Relaxed crystal structures

RbPrSe4 (P4/nbm), relaxed in r2SCAN+rVV10:
{"group": "P4/nbm", "origin": 2, "cell": {"a": 6.397, "c": 8.594}, "sites": [["Rb", "2a", 0.25, 0.25, 0], ["Pr", "2b", 0.25, 0.25, 0.5], ["Se", "8m", 0.1175, 0.8825, 0.2909]]}

RbTaW2Se6 (P-62m), relaxed in r2SCAN+rVV10:
{"group": "P-62m", "cell": {"a": 5.828, "c": 8.841}, "sites": [["Rb", "1b", 0, 0, 0.5], ["Ta", "1a", 0, 0, 0], ["W", "2c", "1/3", "2/3", 0], ["Se", "6i", 0.3405, 0, 0.1871]]}

RbTaW2Se6 (P63/mcm), relaxed in r2SCAN+rVV10:
{"group": "P6_3/mcm", "cell": {"a": 5.828, "c": 17.689}, "sites": [["Rb", "2b", 0, 0, 0], ["Ta", "2a", 0, 0, 0.25], ["W", "4c", "1/3", "2/3", 0.25], ["Se", "12k", 0.3405, 0, 0.1565]]}

RbScHf2Se6 (P-31m), relaxed in r2SCAN+rVV10:
{"group": "P-31m", "cell": {"a": 6.584, "c": 8.383}, "sites": [["Rb", "1b", 0, 0, 0.5], ["Sc", "1a", 0, 0, 0], ["Hf", "2c", "1/3", "2/3", 0], ["Se", "6k", 0.339, 0, 0.1837]]}

RbScHf2Se6 (P-31m), relaxed in r2SCAN:
{"group": "P-31m", "cell": {"a": 6.617, "c": 8.53}, "sites": [["Rb", "1b", 0, 0, 0.5], ["Sc", "1a", 0, 0, 0], ["Hf", "2c", "1/3", "2/3", 0], ["Se", "6k", 0.3389, 0, 0.18]]}

RbNbMo2Se6 (P-62m), relaxed in r2SCAN+rVV10:
{"group": "P-62m", "cell": {"a": 5.848, "c": 8.822}, "sites": [["Rb", "1b", 0, 0, 0.5], ["Nb", "1a", 0, 0, 0], ["Mo", "2c", "1/3", "2/3", 0], ["Se", "6i", 0.3416, 0, 0.1868]]}

RbPt2IrSe6 (P-31m), relaxed in r2SCAN+rVV10:
{"group": "P-31m", "cell": {"a": 6.437, "c": 7.985}, "sites": [["Rb", "1b", 0, 0, 0.5], ["Ir", "1a", 0, 0, 0], ["Pt", "2c", "1/3", "2/3", 0], ["Se", "6k", 0.3335, 0, 0.1619]]}

RbPt2IrSe6 (P63/mcm), relaxed in r2SCAN+rVV10:
{"group": "P6_3/mcm", "cell": {"a": 6.436, "c": 15.974}, "sites": [["Rb", "2a", 0, 0, 0.25], ["Ir", "2b", 0, 0, 0], ["Pt", "4d", "1/3", "2/3", 0], ["Se", "12k", 0.3335, 0, 0.081]]}

RbPt2RhSe6 (P-31m), relaxed in r2SCAN+rVV10:
{"group": "P-31m", "cell": {"a": 6.41, "c": 8.026}, "sites": [["Rb", "1b", 0, 0, 0.5], ["Rh", "1a", 0, 0, 0], ["Pt", "2c", "1/3", "2/3", 0], ["Se", "6k", 0.3337, 0, 0.1624]]}

RbPt2IrSe6 (C2/m), relaxed in r2SCAN+rVV10:
{"group": "C2/m", "cell": {"a": 6.436, "b": 11.159, "c": 8.245, "beta": 105.11}, "sites": [["Rb", "2d", 0, 0.5, 0.5], ["Ir", "2a", 0, 0, 0], ["Pt", "4g", 0, 0.334, 0], ["Se", "4i", 0.7243, 0, 0.162], ["Se", "8j", 0.2191, 0.1668, 0.1626]]}

RbPt2IrSe6 (C2/m), relaxed in r2SCAN+rVV10:
{"group": "C2/m", "cell": {"a": 17.939, "b": 3.782, "c": 15.487, "beta": 112.1}, "sites": [["Rb", "4i", 0.1331, 0, 0.2066], ["Pt", "4i", 0.3146, 0, 0.1044], ["Pt", "4i", 0.9417, 0, 0.3174], ["Ir", "4i", 0.6608, 0, 0.5033], ["Se", "4i", 0.8306, 0, 0.0038], ["Se", "4i", 0.4588, 0, 0.2133], ["Se", "4i", 0.7975, 0, 0.2037], ["Se", "4i", 0.0917, 0, 0.4002], ["Se", "4i", 0.4314, 0, 0.4177], ["Se", "4i", 0.7502, 0, 0.4098]]}
